Relaxed structures: Im-3m Li(100) on P63/mmc Ta2GaC(0001)

11 cells of Li(100) on 16 of Ta2GaC(0001), with [01-3] along [7-5-20]; the film is strained by +1.7% and −1.6% in the plane and −0.1% along its normal. The learned potential PET-MAD placed the film on the substrate, for up to three pairs of terminations. DFT then relaxed up to 6 Å on each side of the interface, with the rest of the substrate held and the rest of the film rigid, and the same atoms of each slab alone.

The interface (C32Ga32Li77Ta64), relaxed in r2SCAN+rVV10:
205
Lattice="-3.0966 10.7269 0 -12.3863 0 0 0 0 38.4" pbc="T T F"
Ga -12.384 1.788 7.378
Ga -9.288 1.788 7.378
Ga -6.191 1.788 7.378
Ga -3.094 1.788 7.378
Ga -10.836 4.469 7.378
Ga -7.739 4.469 7.378
Ga -4.643 4.469 7.378
Ga -1.546 4.469 7.378
Ga -12.384 7.151 7.378
Ga -9.288 7.151 7.378
Ga -6.191 7.151 7.378
Ga -3.094 7.151 7.378
Ga -13.932 9.833 7.378
Ga -10.836 9.833 7.378
Ga -7.739 9.833 7.378
Ga -4.643 9.833 7.378
Ta -10.837 0.899 9.504
Ta -7.74 0.899 9.504
Ta -4.644 0.899 9.504
Ta -1.547 0.899 9.504
Ta -12.385 3.58 9.504
Ta -9.288 3.58 9.504
Ta -6.192 3.58 9.504
Ta -3.095 3.58 9.504
Ta -13.933 6.262 9.504
Ta -10.837 6.262 9.504
Ta -7.74 6.262 9.504
Ta -4.644 6.262 9.504
Ta -12.385 8.944 9.504
Ta -9.288 8.944 9.504
Ta -6.192 8.944 9.504
Ta -3.095 8.944 9.504
C -12.384 0.003 10.74
C -9.288 0.003 10.74
C -6.191 0.003 10.74
C -3.095 0.003 10.74
C -10.836 2.685 10.74
C -7.739 2.685 10.74
C -4.643 2.685 10.74
C -1.546 2.685 10.74
C -12.384 5.367 10.74
C -9.288 5.367 10.74
C -6.191 5.367 10.74
C -3.094 5.367 10.74
C -13.933 8.049 10.74
C -10.836 8.049 10.74
C -7.739 8.049 10.74
C -4.643 8.049 10.74
Ta -12.386 1.792 11.997
Ta -9.29 1.792 11.997
Ta -6.193 1.792 11.997
Ta -3.097 1.792 11.997
Ta -10.838 4.474 11.997
Ta -7.741 4.474 11.997
Ta -4.645 4.474 11.997
Ta -1.548 4.474 11.997
Ta -12.386 7.156 11.997
Ta -9.29 7.156 11.997
Ta -6.193 7.156 11.997
Ta -3.097 7.156 11.997
Ta -13.935 9.837 11.997
Ta -10.838 9.837 11.997
Ta -7.741 9.837 11.997
Ta -4.645 9.837 11.997
Ga -10.838 0.894 14.151
Ga -7.741 0.894 14.151
Ga -4.645 0.894 14.151
Ga -1.548 0.894 14.151
Ga -12.386 3.576 14.151
Ga -9.29 3.576 14.151
Ga -6.193 3.576 14.151
Ga -3.097 3.576 14.151
Ga -13.935 6.257 14.151
Ga -10.838 6.257 14.151
Ga -7.741 6.257 14.151
Ga -4.645 6.257 14.151
Ga -12.386 8.939 14.151
Ga -9.29 8.939 14.151
Ga -6.193 8.939 14.151
Ga -3.097 8.939 14.151
Ta -12.387 1.794 16.292
Ta -9.282 1.796 16.297
Ta -6.189 1.79 16.315
Ta -3.105 1.788 16.305
Ta -10.832 4.477 16.3
Ta -7.733 4.473 16.312
Ta -4.649 4.468 16.313
Ta -1.549 4.475 16.298
Ta -12.381 7.154 16.298
Ta -9.28 7.154 16.308
Ta -6.195 7.15 16.314
Ta -3.099 7.15 16.299
Ta -13.933 9.834 16.291
Ta -10.827 9.835 16.302
Ta -7.742 9.832 16.315
Ta -4.652 9.83 16.299
C -9.295 0 17.532
C -10.846 2.684 17.537
C -1.55 2.682 17.535
C -12.392 5.364 17.544
C -3.092 5.362 17.547
C -13.941 8.041 17.536
C -10.839 8.046 17.549
C -3.104 10.725 17.529
C -6.193 0.003 17.569
C -3.105 0 17.555
C -7.742 2.691 17.562
C -4.648 2.687 17.569
C -9.288 5.369 17.557
C -6.191 5.367 17.57
C -7.739 8.05 17.57
C -4.647 8.044 17.55
Ta -10.855 0.889 18.734
Ta -1.549 0.897 18.741
Ta -12.408 8.938 18.743
Ta -3.098 8.945 18.747
Ta -7.771 0.893 18.75
Ta -4.65 0.904 18.778
Ta -12.4 3.573 18.754
Ta -9.314 3.573 18.754
Ta -6.203 3.582 18.786
Ta -3.081 3.578 18.756
Ta -13.936 6.263 18.763
Ta -10.857 6.25 18.756
Ta -7.748 6.26 18.775
Ta -4.626 6.261 18.762
Ta -9.305 8.934 18.767
Ta -6.183 8.95 18.775
Li -9.25 1.602 21.098
Li -12.082 1.887 21.109
Li -10.775 9.603 21.083
Li -10.729 4.286 21.17
Li -3.555 5.165 21.245
Li -9.283 6.477 21.213
Li -12.09 7.224 21.178
Li -13.668 9.945 21.159
Li -4.027 10.258 21.209
Li -3.557 0.079 21.307
Li -6.388 1.117 21.305
Li -2.212 2.368 21.258
Li -4.843 3.012 21.3
Li -7.861 3.834 21.289
Li -13.317 4.843 21.31
Li -6.305 5.766 21.283
Li -2.446 7.595 21.261
Li -5.103 7.898 21.274
Li -7.901 8.653 21.34
Li -10.295 8.108 23.34
Li -12.076 10.589 23.343
Li -10.826 2.315 23.376
Li -15.134 10.555 23.795
Li -9.09 10.551 23.804
Li -3.639 1.552 23.907
Li -8.077 2.605 23.867
Li -1.2 3.489 23.902
Li -5.595 4.234 23.895
Li -10.709 5.241 23.939
Li -3.335 6.307 23.905
Li -7.639 6.823 23.874
Li -13.114 7.84 23.858
Li -5.406 9.106 23.891
Li -1.528 0.836 25.977
Li -6.314 1.811 25.977
Li -11.099 2.787 25.977
Li -3.499 3.762 25.977
Li -8.284 4.737 25.977
Li -13.07 5.712 25.977
Li -5.469 6.687 25.977
Li -10.255 7.662 25.977
Li -2.654 8.638 25.977
Li -7.44 9.613 25.977
Li -12.225 10.588 25.977
Li -11.524 0.352 27.661
Li -3.923 1.327 27.661
Li -8.709 2.302 27.661
Li -1.108 3.277 27.661
Li -5.894 4.253 27.661
Li -10.679 5.228 27.661
Li -3.079 6.203 27.661
Li -7.864 7.178 27.661
Li -12.65 8.153 27.661
Li -5.049 9.129 27.661
Li -9.835 10.104 27.661
Li -1.531 0.845 29.334
Li -6.317 1.82 29.334
Li -11.102 2.795 29.334
Li -3.502 3.77 29.334
Li -8.287 4.745 29.334
Li -13.073 5.721 29.334
Li -5.472 6.696 29.334
Li -10.258 7.671 29.334
Li -2.657 8.646 29.334
Li -7.443 9.621 29.334
Li -12.229 10.596 29.334
Li -11.529 0.358 31.182
Li -3.928 1.334 31.182
Li -8.714 2.309 31.182
Li -1.113 3.284 31.182
Li -5.899 4.259 31.182
Li -10.684 5.234 31.182
Li -3.083 6.21 31.182
Li -7.869 7.185 31.182
Li -12.655 8.16 31.182
Li -5.054 9.135 31.182
Li -9.84 10.11 31.182

The strained slab of Im-3m Li(100) alone (Li77), relaxed in r2SCAN+rVV10:
77
Lattice="-3.0966 10.7269 0 -12.3863 0 0 0 0 24" pbc="T T F"
Li -11.551 0.311 6.777
Li -3.954 1.277 6.766
Li -8.734 2.26 6.774
Li -1.139 3.231 6.765
Li -5.919 4.205 6.784
Li -10.708 5.187 6.759
Li -3.113 6.154 6.785
Li -7.881 7.133 6.767
Li -12.695 8.108 6.778
Li -5.067 9.085 6.778
Li -9.873 10.051 6.766
Li -1.558 0.799 8.6
Li -6.341 1.756 8.601
Li -11.129 2.753 8.597
Li -3.522 3.707 8.603
Li -8.319 4.699 8.598
Li -13.093 5.66 8.6
Li -5.501 6.647 8.608
Li -10.28 7.613 8.592
Li -2.684 8.594 8.611
Li -7.471 9.569 8.596
Li -12.254 10.546 8.603
Li -11.548 0.307 10.271
Li -3.947 1.274 10.275
Li -8.733 2.255 10.27
Li -1.129 3.226 10.278
Li -5.919 4.199 10.265
Li -10.703 5.181 10.277
Li -3.101 6.148 10.269
Li -7.891 7.131 10.274
Li -12.669 8.1 10.268
Li -5.078 9.084 10.273
Li -9.859 10.047 10.273
Li -1.552 0.786 11.997
Li -6.338 1.762 11.997
Li -11.123 2.737 11.997
Li -3.523 3.712 11.997
Li -8.308 4.687 11.997
Li -13.094 5.662 11.997
Li -5.493 6.637 11.997
Li -10.279 7.612 11.997
Li -2.678 8.588 11.997
Li -7.464 9.563 11.997
Li -12.249 10.538 11.997
Li -11.548 0.302 13.68
Li -3.947 1.277 13.68
Li -8.733 2.252 13.68
Li -1.132 3.228 13.68
Li -5.918 4.203 13.68
Li -10.703 5.178 13.68
Li -3.103 6.153 13.68
Li -7.888 7.128 13.68
Li -12.674 8.103 13.68
Li -5.073 9.079 13.68
Li -9.859 10.054 13.68
Li -1.555 0.795 15.353
Li -6.341 1.77 15.353
Li -11.127 2.745 15.353
Li -3.526 3.72 15.353
Li -8.312 4.696 15.353
Li -13.097 5.671 15.353
Li -5.496 6.646 15.353
Li -10.282 7.621 15.353
Li -2.681 8.596 15.353
Li -7.467 9.571 15.353
Li -12.253 10.546 15.353
Li -11.553 0.309 17.201
Li -3.952 1.284 17.201
Li -8.738 2.259 17.201
Li -1.137 3.234 17.201
Li -5.923 4.209 17.201
Li -10.708 5.184 17.201
Li -3.107 6.16 17.201
Li -7.893 7.135 17.201
Li -12.679 8.11 17.201
Li -5.078 9.085 17.201
Li -9.864 10.06 17.201

The interface (C32Ga32Li77Ta64), relaxed in r2SCAN+rVV10:
205
Lattice="-3.0966 10.7269 0 -12.3863 0 0 0 0 38.4" pbc="T T F"
Ta -12.382 1.79 7.653
Ta -9.286 1.79 7.653
Ta -6.189 1.79 7.653
Ta -3.093 1.79 7.653
Ta -10.834 4.471 7.653
Ta -7.737 4.471 7.653
Ta -4.641 4.471 7.653
Ta -1.544 4.471 7.653
Ta -12.382 7.153 7.653
Ta -9.286 7.153 7.653
Ta -6.189 7.153 7.653
Ta -3.093 7.153 7.653
Ta -13.931 9.835 7.653
Ta -10.834 9.835 7.653
Ta -7.737 9.835 7.653
Ta -4.641 9.835 7.653
C -12.382 0.001 8.923
C -9.285 0.001 8.923
C -6.189 0.001 8.923
C -3.092 0.001 8.923
C -10.834 2.683 8.923
C -7.737 2.683 8.923
C -4.64 2.683 8.923
C -1.544 2.683 8.923
C -12.382 5.364 8.923
C -9.285 5.364 8.923
C -6.189 5.364 8.923
C -3.092 5.364 8.923
C -13.93 8.046 8.923
C -10.833 8.046 8.923
C -7.737 8.046 8.923
C -4.64 8.046 8.923
Ta -10.836 0.895 10.163
Ta -7.739 0.895 10.163
Ta -4.643 0.895 10.163
Ta -1.546 0.895 10.163
Ta -12.384 3.577 10.163
Ta -9.288 3.577 10.163
Ta -6.191 3.577 10.163
Ta -3.095 3.577 10.163
Ta -13.933 6.259 10.163
Ta -10.836 6.259 10.163
Ta -7.739 6.259 10.163
Ta -4.643 6.259 10.163
Ta -12.384 8.941 10.163
Ta -9.288 8.941 10.163
Ta -6.191 8.941 10.163
Ta -3.095 8.941 10.163
Ga -12.386 1.788 12.295
Ga -9.29 1.788 12.295
Ga -6.193 1.788 12.295
Ga -3.097 1.788 12.295
Ga -10.838 4.47 12.295
Ga -7.742 4.47 12.295
Ga -4.645 4.47 12.295
Ga -1.548 4.47 12.295
Ga -12.386 7.151 12.295
Ga -9.29 7.151 12.295
Ga -6.193 7.151 12.295
Ga -3.097 7.151 12.295
Ga -13.935 9.833 12.295
Ga -10.838 9.833 12.295
Ga -7.741 9.833 12.295
Ga -4.645 9.833 12.295
Ta -7.747 0.896 14.45
Ta -4.654 0.908 14.437
Ta -1.551 0.911 14.445
Ta -6.212 3.574 14.441
Ta -3.099 3.578 14.443
Ta -13.931 6.245 14.448
Ta -7.756 6.253 14.44
Ta -4.654 6.254 14.419
Ta -12.38 8.938 14.427
Ta -9.29 8.943 14.439
Ta -3.102 8.945 14.417
Ta -6.205 8.95 14.425
Ta -10.841 0.903 14.451
Ta -12.392 3.573 14.473
Ta -9.298 3.567 14.464
Ta -10.845 6.254 14.452
C -13.933 8.027 15.648
C -4.646 8.052 15.627
C -6.194 0.01 15.688
C -3.102 0.019 15.663
C -0.01 0.013 15.675
C -10.84 2.673 15.719
C -7.754 2.678 15.701
C -4.652 2.681 15.683
C -1.551 2.701 15.707
C -12.392 5.362 15.71
C -9.298 5.354 15.685
C -6.213 5.364 15.671
C -3.09 5.372 15.668
C -10.825 8.026 15.671
C -7.743 8.042 15.68
C -12.379 10.723 15.689
Ta -13.947 9.805 16.845
Ta -12.393 1.779 16.947
Ta -9.299 1.762 16.943
Ta -6.202 1.8 16.926
Ta -3.092 1.795 16.917
Ta -10.837 4.478 16.91
Ta -7.748 4.473 16.944
Ta -4.642 4.485 16.86
Ta -9.267 7.134 16.921
Ta -12.402 7.169 16.903
Ta -6.165 7.158 16.87
Ta -3.122 7.17 16.873
Ta -10.825 9.786 16.895
Ta -7.728 9.844 16.879
Ta -4.658 9.818 16.873
Ta -1.568 4.487 16.958
Ga -10.943 0.583 19.043
Ga -7.376 0.494 19.132
Ga -1.79 0.607 19.14
Ga -4.604 0.966 19.114
Ga -3.412 3.593 19.127
Ga -5.999 3.827 19.111
Ga -7.405 6.408 19.11
Ga -13.986 6.735 19.125
Ga -9.034 8.928 19.105
Ga -3.224 8.977 19.138
Ga -12.456 9.178 19.122
Ga -9.571 5.186 19.193
Ga -4.477 6.229 19.18
Ga -6.23 8.909 19.15
Ga -8.32 2.866 19.265
Ga -0.934 3.046 19.295
Li -10.893 7.295 19.364
Li -12.121 5.178 19.468
Li -10.803 2.965 19.63
Li -9.242 1.071 20.889
Li -12.491 1.258 20.931
Li -6.215 1.899 20.938
Li -2.009 4.847 20.926
Li -7.61 4.623 21.004
Li -8.889 7.189 21.14
Li -14.041 9.656 21.122
Li -7.732 9.998 21.11
Li -3.066 1.86 21.182
Li -6.078 7.205 21.187
Li -3.193 7.244 21.241
Li -10.659 9.606 21.204
Li -4.718 9.716 21.319
Li -4.798 4.534 21.379
Li -12.577 7.357 21.441
Li -10.395 4.834 21.824
Li -12.84 3.352 22.386
Li -8.313 2.575 22.853
Li -10.985 0.881 23.134
Li -5.563 1.747 23.81
Li -9.979 7.624 23.804
Li -1.429 0.858 23.88
Li -3.099 3.934 23.899
Li -7.726 5.213 23.893
Li -12.773 5.89 23.936
Li -4.934 6.802 23.881
Li -14.699 8.719 23.903
Li -7.036 9.441 23.863
Li -11.626 10.449 23.905
Li -10.677 3.247 24.304
Li -11.106 0.466 25.826
Li -3.505 1.441 25.826
Li -8.291 2.416 25.826
Li -13.077 3.391 25.826
Li -5.476 4.367 25.826
Li -10.262 5.342 25.826
Li -2.661 6.317 25.826
Li -7.446 7.292 25.826
Li -12.232 8.267 25.826
Li -4.631 9.242 25.826
Li -9.417 10.217 25.826
Li -1.115 0.957 27.509
Li -5.9 1.932 27.509
Li -10.686 2.907 27.509
Li -3.085 3.882 27.509
Li -7.871 4.857 27.509
Li -12.657 5.833 27.509
Li -5.056 6.808 27.509
Li -9.841 7.783 27.509
Li -14.627 8.758 27.509
Li -7.026 9.733 27.509
Li -11.812 10.709 27.509
Li -11.109 0.474 29.183
Li -3.509 1.45 29.183
Li -8.294 2.425 29.183
Li -13.08 3.4 29.183
Li -5.479 4.375 29.183
Li -10.265 5.35 29.183
Li -2.664 6.325 29.183
Li -7.45 7.301 29.183
Li -12.235 8.276 29.183
Li -4.635 9.251 29.183
Li -9.42 10.226 29.183
Li -1.12 0.963 31.03
Li -5.905 1.938 31.03
Li -10.691 2.914 31.03
Li -3.09 3.889 31.03
Li -7.876 4.864 31.03
Li -12.661 5.839 31.03
Li -5.061 6.814 31.03
Li -9.846 7.79 31.03
Li -14.632 8.765 31.03
Li -7.031 9.74 31.03
Li -11.817 10.715 31.03
